Relaxed crystal structures

Rb3PO4 (I-42m), relaxed in r2SCAN:
{"group": "I-42m", "cell": {"a": 6.635, "c": 7.187}, "sites": [["P", "2a", 0, 0, 0], ["Rb", "2b", 0, 0, 0.5], ["Rb", "4d", 0, 0.5, 0.25], ["O", "8i", 0.1355, 0.1355, 0.124]]}

RbBePO4 (F-43m), relaxed in r2SCAN:
{"group": "F-43m", "cell": {"a": 7.275}, "sites": [["Rb", "4a", 0, 0, 0], ["Be", "4c", 0.25, 0.25, 0.25], ["P", "4b", 0.5, 0.5, 0.5], ["O", "16e", 0.3787, 0.3787, 0.3787]]}

RbPO3 (C2221), relaxed in r2SCAN:
{"group": "C222_1", "cell": {"a": 7.495, "b": 10.98, "c": 4.179}, "sites": [["Rb", "4b", 0, 0.6902, 0.25], ["P", "4a", 0.1351, 0, 0], ["O", "4b", 0, 0.0649, 0.25], ["O", "8c", 0.2336, 0.1005, 0.8397]]}

RbNaP2O6 (C2), relaxed in r2SCAN:
{"group": "C2", "cell": {"a": 7.016, "b": 10.427, "c": 4.325, "beta": 98.58}, "sites": [["Rb", "2b", 0, 0.648, 0.5], ["Na", "2a", 0, 0.2525, 0], ["P", "4c", 0.1439, -0.0284, 0.7946], ["O", "2a", 0, 0.9007, 0], ["O", "2b", 0, 0.0268, 0.5], ["O", "4c", 0.2279, 0.0884, 0.959], ["O", "4c", 0.2697, 0.8705, 0.6927]]}

RbLiP2O6 (C2), relaxed in r2SCAN:
{"group": "C2", "cell": {"a": 6.674, "b": 9.836, "c": 4.501, "beta": 100.68}, "sites": [["Rb", "2b", 0, 0.658, 0.5], ["Li", "2a", 0, 0.2647, 0], ["P", "4c", 0.1486, -0.014, 0.8082], ["O", "2a", 0, 0.9088, 0], ["O", "2b", 0, 0.0262, 0.5], ["O", "4c", 0.2147, 0.1186, 0.9532], ["O", "4c", 0.3005, 0.8852, 0.7446]]}

RbKP2O6 (C2), relaxed in r2SCAN:
{"group": "C2", "cell": {"a": 7.352, "b": 10.808, "c": 4.186, "beta": 93.77}, "sites": [["Rb", "2b", 0, 0.684, 0.5], ["K", "2a", 0, 0.2987, 0], ["P", "4c", 0.138, 0.0017, 0.7671], ["O", "2a", 0, 0.9358, 0], ["O", "2b", 0, 0.0667, 0.5], ["O", "4c", 0.2361, 0.1056, 0.936], ["O", "4c", 0.2408, 0.9003, 0.621]]}

RbNaP2O6 (P1), relaxed in r2SCAN:
{"group": "P1", "cell": {"a": 4.28, "b": 5.83, "c": 6.676, "alpha": 66.14, "beta": 79.87, "gamma": 86.91}, "sites": [["Rb", "1a", 0, 0, 0], ["Na", "1a", 0.3999, 0.6221, 0.6034], ["P", "1a", 0.351, 0.4417, 0.2055], ["P", "1a", 0.7728, 0.137, 0.4927], ["O", "1a", 0.0481, 0.3473, 0.4018], ["O", "1a", 0.2676, 0.4631, 0.9923], ["O", "1a", 0.4771, 0.6615, 0.2273], ["O", "1a", 0.5651, 0.1835, 0.6753], ["O", "1a", 0.5883, 0.2085, 0.2835], ["O", "1a", 0.905, 0.8839, 0.531]]}
